Relaxed point defects in Cd3Zn2TeSe4 (Imm2)

Each is one defect in a periodic cell, named by the atoms that it adds and removes. Nearby atoms may have rearranged, and its site needn't be the most stable one. Unless it was free, the lattice is the bulk crystal's, which may come from another functional.

One interstitial Se atom (Cd24Se33Te8Zn16), relaxed in r2SCAN+rVV10 with the lattice free:
81
Lattice="-8.4179 -0.0259 -5.9011 -8.4179 0.026 5.9011 0.0001 21.7386 -17.6106" pbc="T T T"
Se -8.469 19.227 -18.812
Cd -12.465 21.729 -17.753
Zn -8.453 17.195 -17.477
Te -14.732 20.853 -16.356
Se -10.558 17.121 -16.165
Se -6.314 17.146 -16.172
Zn -6.314 15.282 -14.563
Cd -10.568 19.267 -14.627
Cd -6.314 19.259 -14.575
Cd -2.06 19.267 -14.627
Zn -10.544 15.264 -14.54
Cd -14.732 18.77 -14.326
Se -12.638 15.355 -13.2
Se -8.424 15.393 -13.238
Se -4.204 15.393 -13.238
Se -8.461 19.311 -13.022
Se -4.167 19.311 -13.022
Te -8.42 10.882 -12.925
Se -12.577 19.253 -12.911
Cd -8.581 21.755 -11.852
Cd -12.619 13.291 -11.563
Cd -8.411 13.339 -11.589
Cd -4.217 13.339 -11.589
Zn -12.593 17.221 -11.576
Zn -8.42 17.276 -11.644
Zn -4.208 17.276 -11.644
Cd -8.411 8.461 -11.545
Se -6.314 16.969 -10.319
Se -10.488 17.147 -10.264
Se -10.521 8.49 -9.969
Se -6.314 8.464 -9.955
Se -6.314 13.156 -9.999
Se -14.732 13.257 -9.993
Se -10.506 13.253 -9.993
Se -2.122 13.253 -9.993
Cd -6.314 10.82 -8.776
Cd -14.732 10.882 -8.825
Cd -10.516 10.878 -8.823
Cd -2.112 10.878 -8.823
Zn -6.314 6.424 -8.606
Zn -10.553 6.471 -8.591
Zn -6.314 15.162 -8.638
Zn -10.502 15.29 -8.639
Se -8.43 6.322 -7.288
Se -4.198 6.322 -7.288
Se -12.646 6.412 -7.264
Se -8.408 15.381 -7.299
Se -8.397 2.395 -7.064
Te -12.626 10.908 -7.024
Te -8.432 10.859 -6.993
Te -4.196 10.859 -6.993
Zn -8.44 4.443 -5.691
Zn -4.188 4.443 -5.691
Cd -8.432 8.398 -5.663
Cd -4.196 8.398 -5.663
Cd -8.427 13.317 -5.661
Zn -12.575 4.593 -5.601
Cd -12.635 8.487 -5.644
Se -6.314 4.664 -4.381
Se -14.732 4.606 -4.325
Se -10.481 4.625 -4.289
Se -2.147 4.625 -4.289
Te -10.611 0.02 -4.182
Se -10.525 8.516 -4.068
Se -6.314 8.537 -4.099
Cd -14.732 2.448 -2.799
Cd -10.515 2.469 -2.752
Cd -2.113 2.469 -2.752
Zn -10.494 6.497 -2.689
Zn -6.314 6.531 -2.723
Cd -6.314 2.916 -2.484
Se -6.314 0.311 -2.444
Se -8.4 6.438 -1.362
Se -12.65 2.421 -1.163
Se -8.524 2.611 -1.034
Se -4.104 2.611 -1.034
Cd -8.293 0.026 -0.244
Cd -4.335 0.026 -0.244
Zn -8.471 4.619 0.301
Te -10.435 0.046 1.719
Te -6.314 0.016 1.745
